Relaxed structures from a DFT study of these cases:
- the etch step (*Si)2(*SiCl)GeCl + Cl(g) → Ge-Cl-Si, with the radical bridging the two atoms whose bond has parted (Cl• breaking the Ge-Si dimer bond, from the Ge side; Ge in place of the reacting Si atom) on Si(100)-(2×1), with one Cl on each dimer atom
- the etch step Cl(g) → Cl (on its neighbour Si), with the surface's Ge-Si (the named bond) parted (the first reaction of Cl• near the Ge-Si dimer bond of (*Si)2(*SiCl)GeCl; Ge in place of the reacting Si atom) on Si(100)-(2×1), with one Cl on each dimer atom

They can include metastable forms and reference structures, such as a clean host or a free molecule. Learned potentials proposed many of the starting structures, and made any amorphous part.

A slab (Cl9GeH16Si55), relaxed in r2SCAN+rVV10 with the first 32 atoms held:
81
Lattice="10.8715 0 0 0 10.8715 0 0 0 27.5" pbc="T T F"
H 0.805 0.805 6.004
H 6.24 0.804 6
H 1.913 1.913 6.004
H 7.35 1.914 6
H 3.523 3.523 6.004
H 8.958 3.522 6
H 4.63 4.63 6.004
H 10.068 4.632 6
H 0.804 6.24 6
H 6.241 6.241 6.004
H 1.914 7.35 6
H 7.348 7.348 6.004
H 3.522 8.958 6
H 8.959 8.959 6.004
H 4.632 10.068 6
H 10.066 10.066 6.004
Si 0 0 6.927
Si 5.436 0 6.927
Si 2.718 2.718 6.927
Si 8.154 2.718 6.927
Si 0 5.436 6.927
Si 5.436 5.436 6.927
Si 2.718 8.154 6.927
Si 8.154 8.154 6.927
Si 4.077 1.359 8.286
Si 9.513 1.359 8.286
Si 1.359 4.077 8.286
Si 6.795 4.077 8.286
Si 4.077 6.795 8.286
Si 9.513 6.795 8.286
Si 1.359 9.513 8.286
Si 6.795 9.513 8.286
Si 8.121 0.027 9.64
Si 5.447 2.702 9.649
Si 10.861 2.738 9.639
Si 8.18 5.414 9.643
Si 2.702 5.453 9.649
Si 0.027 8.124 9.646
Si 5.412 8.181 9.638
Si 2.74 10.849 9.646
Si 1.37 1.364 10.927
Si 4.07 4.075 10.948
Si 6.795 6.802 10.908
Si 9.505 9.507 10.901
Si 6.774 1.355 11.079
Si 9.529 4.075 11.069
Si 1.367 6.791 11.091
Si 4.072 9.507 11.081
Si 10.862 0.002 12.217
Si 5.431 5.467 12.239
Si 8.153 8.157 12.233
Si 2.723 2.701 12.288
Si 8.152 2.718 12.443
Si 0.024 5.413 12.494
Si 2.712 8.174 12.507
Si 5.417 10.861 12.496
Si 9.537 1.257 13.684
Si 6.761 4.172 13.67
Si 4.149 6.749 13.749
Si 9.473 6.873 13.693
Si 6.849 9.431 13.727
Si 1.281 9.63 13.708
Si 4.005 1.408 13.782
Si 1.404 3.946 13.782
Si 7.684 5.951 14.924
Si 10.376 8.68 14.93
Si 8.642 10.346 14.93
Si 0.376 2.166 14.977
Si 5.062 3.193 14.95
Ge 3.261 4.891 15.002
Si 5.968 7.633 14.958
Si 2.336 0.717 15.347
Cl 2.848 9.788 16.31
Cl 5.938 2.71 16.743
Cl 10.413 2.857 16.724
Cl 8.165 5.512 16.868
Cl 5.631 8.05 16.941
Cl 10.764 8.11 16.863
Cl 8.193 10.803 16.882
Cl 2.76 1.953 17.026
Cl 2.748 5.554 16.996

A slab (Cl9GeH16Si55, net moment 1 μB), relaxed in r2SCAN+rVV10 with the first 32 atoms held:
81
Lattice="10.8715 0 0 0 10.8715 0 0 0 27.5" pbc="T T F"
H 0.805 0.805 6.004
H 6.24 0.804 6
H 1.913 1.913 6.004
H 7.35 1.914 6
H 3.523 3.523 6.004
H 8.958 3.522 6
H 4.63 4.63 6.004
H 10.068 4.632 6
H 0.804 6.24 6
H 6.241 6.241 6.004
H 1.914 7.35 6
H 7.348 7.348 6.004
H 3.522 8.958 6
H 8.959 8.959 6.004
H 4.632 10.068 6
H 10.066 10.066 6.004
Si 0 0 6.927
Si 5.436 0 6.927
Si 2.718 2.718 6.927
Si 8.154 2.718 6.927
Si 0 5.436 6.927
Si 5.436 5.436 6.927
Si 2.718 8.154 6.927
Si 8.154 8.154 6.927
Si 4.077 1.359 8.286
Si 9.513 1.359 8.286
Si 1.359 4.077 8.286
Si 6.795 4.077 8.286
Si 4.077 6.795 8.286
Si 9.513 6.795 8.286
Si 1.359 9.513 8.286
Si 6.795 9.513 8.286
Si 8.131 0.022 9.644
Si 5.455 2.698 9.644
Si 10.852 2.738 9.643
Si 8.176 5.414 9.641
Si 2.696 5.458 9.643
Si 0.022 8.132 9.643
Si 5.414 8.175 9.642
Si 2.74 10.85 9.641
Si 1.36 1.356 10.923
Si 4.074 4.078 10.927
Si 6.798 6.796 10.921
Si 9.513 9.512 10.922
Si 6.792 1.36 11.077
Si 9.513 4.076 11.073
Si 1.36 6.795 11.078
Si 4.078 9.514 11.075
Si 2.716 2.716 12.249
Si 5.439 5.437 12.243
Si 8.154 8.155 12.245
Si 0 10.87 12.245
Si 5.433 0 12.475
Si 8.156 2.718 12.47
Si 10.865 5.439 12.471
Si 2.714 8.162 12.473
Si 9.572 1.287 13.721
Si 4.005 1.417 13.731
Si 1.387 3.986 13.717
Si 6.739 4.148 13.722
Si 4.168 6.764 13.713
Si 9.447 6.863 13.727
Si 6.864 9.452 13.725
Si 1.293 9.583 13.731
Si 0.482 2.204 14.95
Ge 3.241 4.908 14.922
Si 7.655 5.943 14.946
Si 5.953 7.662 14.949
Si 10.37 8.657 14.942
Si 8.658 10.367 14.94
Si 2.208 0.506 14.956
Si 4.991 3.171 14.955
Cl 2.708 0.015 16.885
Cl 5.531 2.664 16.858
Cl 10.838 2.729 16.861
Cl 8.147 5.447 16.878
Cl 2.703 5.559 16.944
Cl 5.445 8.154 16.877
Cl 10.859 8.164 16.875
Cl 8.171 10.854 16.876
Cl 2.748 3.698 18.94

A slab (Cl9GeH16Si55), relaxed in r2SCAN+rVV10 with the first 32 atoms held:
81
Lattice="10.8715 0 0 0 10.8715 0 0 0 27.5" pbc="T T F"
H 0.805 0.805 6.004
H 6.24 0.804 6
H 1.913 1.913 6.004
H 7.35 1.914 6
H 3.523 3.523 6.004
H 8.958 3.522 6
H 4.63 4.63 6.004
H 10.068 4.632 6
H 0.804 6.24 6
H 6.241 6.241 6.004
H 1.914 7.35 6
H 7.348 7.348 6.004
H 3.522 8.958 6
H 8.959 8.959 6.004
H 4.632 10.068 6
H 10.066 10.066 6.004
Si 0 0 6.927
Si 5.436 0 6.927
Si 2.718 2.718 6.927
Si 8.154 2.718 6.927
Si 0 5.436 6.927
Si 5.436 5.436 6.927
Si 2.718 8.154 6.927
Si 8.154 8.154 6.927
Si 4.077 1.359 8.286
Si 9.513 1.359 8.286
Si 1.359 4.077 8.286
Si 6.795 4.077 8.286
Si 4.077 6.795 8.286
Si 9.513 6.795 8.286
Si 1.359 9.513 8.286
Si 6.795 9.513 8.286
Si 8.139 0.015 9.647
Si 5.462 2.692 9.64
Si 10.86 2.731 9.633
Si 8.161 5.422 9.633
Si 2.691 5.463 9.634
Si 0.017 8.137 9.647
Si 5.422 8.165 9.633
Si 2.731 10.864 9.633
Si 1.356 1.359 10.94
Si 4.073 4.081 10.904
Si 6.795 6.798 10.94
Si 9.504 4.07 11.032
Si 4.084 9.521 11.032
Si 9.514 9.511 10.95
Si 6.799 1.355 11.075
Si 1.359 6.795 11.076
Si 2.728 2.728 12.223
Si 5.426 5.426 12.223
Si 0.004 0.005 12.268
Si 8.149 8.15 12.268
Si 8.18 2.71 12.443
Si 10.831 5.439 12.429
Si 2.715 8.195 12.429
Si 5.444 10.846 12.443
Si 1.3 3.92 13.645
Si 4.234 6.853 13.646
Si 9.569 1.289 13.748
Si 3.975 1.369 13.662
Si 6.785 4.18 13.662
Si 9.451 6.851 13.741
Si 6.865 9.457 13.748
Si 1.303 9.574 13.741
Ge 2.722 5.432 14.781
Si 2.209 0.501 14.936
Si 5.37 2.784 14.855
Si 7.653 5.946 14.936
Si 10.372 8.654 14.927
Si 8.681 10.345 14.939
Si 0.488 2.173 14.956
Si 5.98 7.666 14.957
Cl 4.144 4.01 16.154
Cl 6.364 1.79 16.319
Cl 1.933 6.22 16.598
Cl 2.79 0.045 16.863
Cl 0.04 2.763 16.88
Cl 8.11 5.365 16.863
Cl 5.39 8.115 16.88
Cl 10.667 8.359 16.942
Cl 8.426 10.603 16.973

A slab (Cl9GeH16Si55, net moment 1 μB), relaxed in r2SCAN+rVV10 with the first 32 atoms held:
81
Lattice="10.8715 0 0 0 10.8715 0 0 0 27.5" pbc="T T F"
H 0.805 0.805 6.004
H 6.24 0.804 6
H 1.913 1.913 6.004
H 7.35 1.914 6
H 3.523 3.523 6.004
H 8.958 3.522 6
H 4.63 4.63 6.004
H 10.068 4.632 6
H 0.804 6.24 6
H 6.241 6.241 6.004
H 1.914 7.35 6
H 7.348 7.348 6.004
H 3.522 8.958 6
H 8.959 8.959 6.004
H 4.632 10.068 6
H 10.066 10.066 6.004
Si 0 0 6.927
Si 5.436 0 6.927
Si 2.718 2.718 6.927
Si 8.154 2.718 6.927
Si 0 5.436 6.927
Si 5.436 5.436 6.927
Si 2.718 8.154 6.927
Si 8.154 8.154 6.927
Si 4.077 1.359 8.286
Si 9.513 1.359 8.286
Si 1.359 4.077 8.286
Si 6.795 4.077 8.286
Si 4.077 6.795 8.286
Si 9.513 6.795 8.286
Si 1.359 9.513 8.286
Si 6.795 9.513 8.286
Si 8.117 0.028 9.644
Si 5.449 2.7 9.65
Si 10.863 2.735 9.641
Si 2.702 5.445 9.643
Si 8.181 5.413 9.641
Si 0.024 8.127 9.642
Si 5.411 8.186 9.637
Si 2.741 10.852 9.644
Si 1.377 1.367 10.933
Si 4.073 4.073 10.947
Si 6.799 6.809 10.9
Si 9.507 9.514 10.903
Si 6.77 1.358 11.093
Si 9.528 4.07 11.068
Si 1.362 6.778 11.072
Si 4.074 9.517 11.081
Si 0 0.003 12.219
Si 5.443 5.466 12.225
Si 8.151 8.163 12.229
Si 2.722 2.712 12.298
Si 5.405 0.001 12.516
Si 8.164 2.715 12.454
Si 0.013 5.42 12.483
Si 2.721 8.143 12.46
Si 1.245 9.53 13.647
Si 9.563 1.258 13.698
Si 6.775 4.188 13.668
Si 4.165 6.757 13.722
Si 9.452 6.863 13.693
Si 6.86 9.448 13.723
Si 4.01 1.447 13.814
Si 1.408 3.982 13.775
Si 5.084 3.224 14.938
Si 7.667 5.964 14.924
Si 5.959 7.659 14.938
Si 10.362 8.641 14.922
Si 8.661 10.343 14.933
Si 0.381 2.225 14.988
Ge 3.275 4.924 14.988
Si 2.386 0.949 15.491
Cl 2.654 9.927 16.311
Cl 5.977 2.699 16.716
Cl 10.402 2.925 16.726
Cl 8.118 5.549 16.883
Cl 5.556 8.118 16.901
Cl 10.761 8.067 16.853
Cl 8.226 10.79 16.892
Cl 2.751 5.624 16.969
Cl 2.806 2.098 17.175

A slab (Cl9GeH16Si55, net moment 1 μB), relaxed in r2SCAN+rVV10 with the first 32 atoms held:
81
Lattice="10.8715 0 0 0 10.8715 0 0 0 27.5" pbc="T T F"
H 0.805 0.805 6.004
H 6.24 0.804 6
H 1.913 1.913 6.004
H 7.35 1.914 6
H 3.523 3.523 6.004
H 8.958 3.522 6
H 4.63 4.63 6.004
H 10.068 4.632 6
H 0.804 6.24 6
H 6.241 6.241 6.004
H 1.914 7.35 6
H 7.348 7.348 6.004
H 3.522 8.958 6
H 8.959 8.959 6.004
H 4.632 10.068 6
H 10.066 10.066 6.004
Si 0 0 6.927
Si 5.436 0 6.927
Si 2.718 2.718 6.927
Si 8.154 2.718 6.927
Si 0 5.436 6.927
Si 5.436 5.436 6.927
Si 2.718 8.154 6.927
Si 8.154 8.154 6.927
Si 4.077 1.359 8.286
Si 9.513 1.359 8.286
Si 1.359 4.077 8.286
Si 6.795 4.077 8.286
Si 4.077 6.795 8.286
Si 9.513 6.795 8.286
Si 1.359 9.513 8.286
Si 6.795 9.513 8.286
Si 5.459 2.694 9.65
Si 10.854 2.731 9.64
Si 8.166 5.413 9.636
Si 2.696 5.458 9.64
Si 0.02 8.134 9.646
Si 5.422 8.171 9.64
Si 2.74 10.859 9.636
Si 8.132 0.021 9.651
Si 1.365 1.359 10.932
Si 4.074 4.08 10.924
Si 6.795 6.789 10.932
Si 9.514 9.512 10.937
Si 6.795 1.358 11.094
Si 9.488 4.052 11.051
Si 1.361 6.793 11.076
Si 4.101 9.537 11.051
Si 0.004 0.004 12.26
Si 2.72 2.731 12.255
Si 5.423 5.434 12.254
Si 8.15 8.15 12.26
Si 10.834 5.413 12.423
Si 2.74 8.191 12.423
Si 8.156 2.708 12.499
Si 5.446 10.869 12.499
Si 3.988 1.428 13.735
Si 1.334 3.974 13.68
Si 6.725 4.166 13.735
Si 4.18 6.82 13.679
Si 9.451 6.823 13.705
Si 1.331 9.575 13.705
Si 9.571 1.26 13.771
Si 6.894 9.454 13.771
Ge 3.004 5.15 14.876
Si 10.45 8.576 14.89
Si 2.212 0.493 14.959
Si 0.49 2.194 14.964
Si 7.66 5.942 14.959
Si 5.96 7.664 14.964
Si 8.764 10.261 14.974
Si 5.352 2.802 15.076
Cl 6.694 1.462 15.888
Cl 2.271 5.885 16.762
Cl 0.031 8.123 16.837
Cl 2.75 0 16.883
Cl 0.028 2.725 16.895
Cl 4.614 3.539 16.862
Cl 8.152 5.404 16.883
Cl 5.428 8.126 16.895
Cl 8.608 10.417 17.033

A slab (Cl9GeH16Si55, net moment 1 μB), relaxed in r2SCAN+rVV10 with the first 32 atoms held:
81
Lattice="10.8715 0 0 0 10.8715 0 0 0 27.5" pbc="T T F"
H 0.805 0.805 6.004
H 6.24 0.804 6
H 1.913 1.913 6.004
H 7.35 1.914 6
H 3.523 3.523 6.004
H 8.958 3.522 6
H 4.63 4.63 6.004
H 10.068 4.632 6
H 0.804 6.24 6
H 6.241 6.241 6.004
H 1.914 7.35 6
H 7.348 7.348 6.004
H 3.522 8.958 6
H 8.959 8.959 6.004
H 4.632 10.068 6
H 10.066 10.066 6.004
Si 0 0 6.927
Si 5.436 0 6.927
Si 2.718 2.718 6.927
Si 8.154 2.718 6.927
Si 0 5.436 6.927
Si 5.436 5.436 6.927
Si 2.718 8.154 6.927
Si 8.154 8.154 6.927
Si 4.077 1.359 8.286
Si 9.513 1.359 8.286
Si 1.359 4.077 8.286
Si 6.795 4.077 8.286
Si 4.077 6.795 8.286
Si 9.513 6.795 8.286
Si 1.359 9.513 8.286
Si 6.795 9.513 8.286
Si 8.131 0.023 9.643
Si 5.456 2.698 9.646
Si 10.851 2.739 9.643
Si 8.176 5.414 9.64
Si 2.697 5.456 9.643
Si 0.023 8.131 9.644
Si 5.415 8.174 9.643
Si 2.74 10.85 9.64
Si 1.361 1.358 10.922
Si 4.075 4.079 10.929
Si 6.798 6.792 10.922
Si 9.509 9.511 10.92
Si 6.794 1.36 11.08
Si 9.511 4.077 11.073
Si 1.36 6.792 11.078
Si 4.077 9.516 11.072
Si 2.715 2.716 12.25
Si 5.44 5.438 12.248
Si 8.153 8.153 12.245
Si 0 10.869 12.239
Si 5.434 0 12.474
Si 8.154 2.722 12.476
Si 10.862 5.436 12.472
Si 2.717 8.16 12.468
Si 9.571 1.283 13.721
Si 4.01 1.422 13.732
Si 1.397 3.996 13.719
Si 6.731 4.143 13.734
Si 4.164 6.763 13.713
Si 9.444 6.861 13.728
Si 6.863 9.451 13.723
Si 1.286 9.574 13.72
Si 2.222 0.481 14.944
Si 0.507 2.193 14.933
Ge 3.23 4.935 14.943
Si 7.651 5.942 14.945
Si 5.95 7.662 14.947
Si 10.367 8.654 14.945
Si 8.656 10.364 14.94
Si 4.963 3.188 14.965
Cl 5.451 2.687 16.89
Cl 10.807 2.682 16.864
Cl 8.15 5.442 16.876
Cl 2.677 5.501 16.948
Cl 5.453 8.153 16.878
Cl 10.852 8.169 16.878
Cl 2.718 10.818 16.857
Cl 8.156 10.866 16.869
Cl 1.73 2.623 19.023

A slab (Cl9GeH16Si55), relaxed in r2SCAN+rVV10 with the first 32 atoms held:
81
Lattice="10.8715 0 0 0 10.8715 0 0 0 27.5" pbc="T T F"
H 0.805 0.805 6.004
H 6.24 0.804 6
H 1.913 1.913 6.004
H 7.35 1.914 6
H 3.523 3.523 6.004
H 8.958 3.522 6
H 4.63 4.63 6.004
H 10.068 4.632 6
H 0.804 6.24 6
H 6.241 6.241 6.004
H 1.914 7.35 6
H 7.348 7.348 6.004
H 3.522 8.958 6
H 8.959 8.959 6.004
H 4.632 10.068 6
H 10.066 10.066 6.004
Si 0 0 6.927
Si 5.436 0 6.927
Si 2.718 2.718 6.927
Si 8.154 2.718 6.927
Si 0 5.436 6.927
Si 5.436 5.436 6.927
Si 2.718 8.154 6.927
Si 8.154 8.154 6.927
Si 4.077 1.359 8.286
Si 9.513 1.359 8.286
Si 1.359 4.077 8.286
Si 6.795 4.077 8.286
Si 4.077 6.795 8.286
Si 9.513 6.795 8.286
Si 1.359 9.513 8.286
Si 6.795 9.513 8.286
Si 8.139 0.015 9.647
Si 5.462 2.692 9.64
Si 10.861 2.731 9.633
Si 8.161 5.423 9.633
Si 2.691 5.463 9.634
Si 0.017 8.137 9.647
Si 5.422 8.165 9.633
Si 2.731 10.864 9.633
Si 1.356 1.359 10.94
Si 4.073 4.081 10.904
Si 6.795 6.798 10.94
Si 9.504 4.07 11.032
Si 4.084 9.521 11.032
Si 9.514 9.511 10.95
Si 6.799 1.355 11.075
Si 1.359 6.795 11.076
Si 2.728 2.728 12.223
Si 5.426 5.426 12.223
Si 0.004 0.005 12.268
Si 8.149 8.15 12.268
Si 8.18 2.71 12.443
Si 10.831 5.439 12.429
Si 2.715 8.195 12.429
Si 5.444 10.846 12.443
Si 1.3 3.92 13.645
Si 4.234 6.853 13.646
Si 9.569 1.289 13.748
Si 3.975 1.369 13.662
Si 6.785 4.18 13.662
Si 9.451 6.851 13.741
Si 6.865 9.457 13.749
Si 1.303 9.574 13.742
Ge 2.722 5.432 14.781
Si 2.209 0.501 14.936
Si 5.37 2.784 14.855
Si 7.653 5.946 14.936
Si 10.371 8.654 14.927
Si 8.681 10.345 14.939
Si 0.488 2.174 14.956
Si 5.98 7.666 14.957
Cl 4.144 4.009 16.156
Cl 6.364 1.789 16.318
Cl 1.933 6.223 16.597
Cl 2.789 0.045 16.864
Cl 0.04 2.764 16.88
Cl 8.109 5.364 16.863
Cl 5.39 8.115 16.88
Cl 10.665 8.358 16.943
Cl 8.427 10.604 16.973
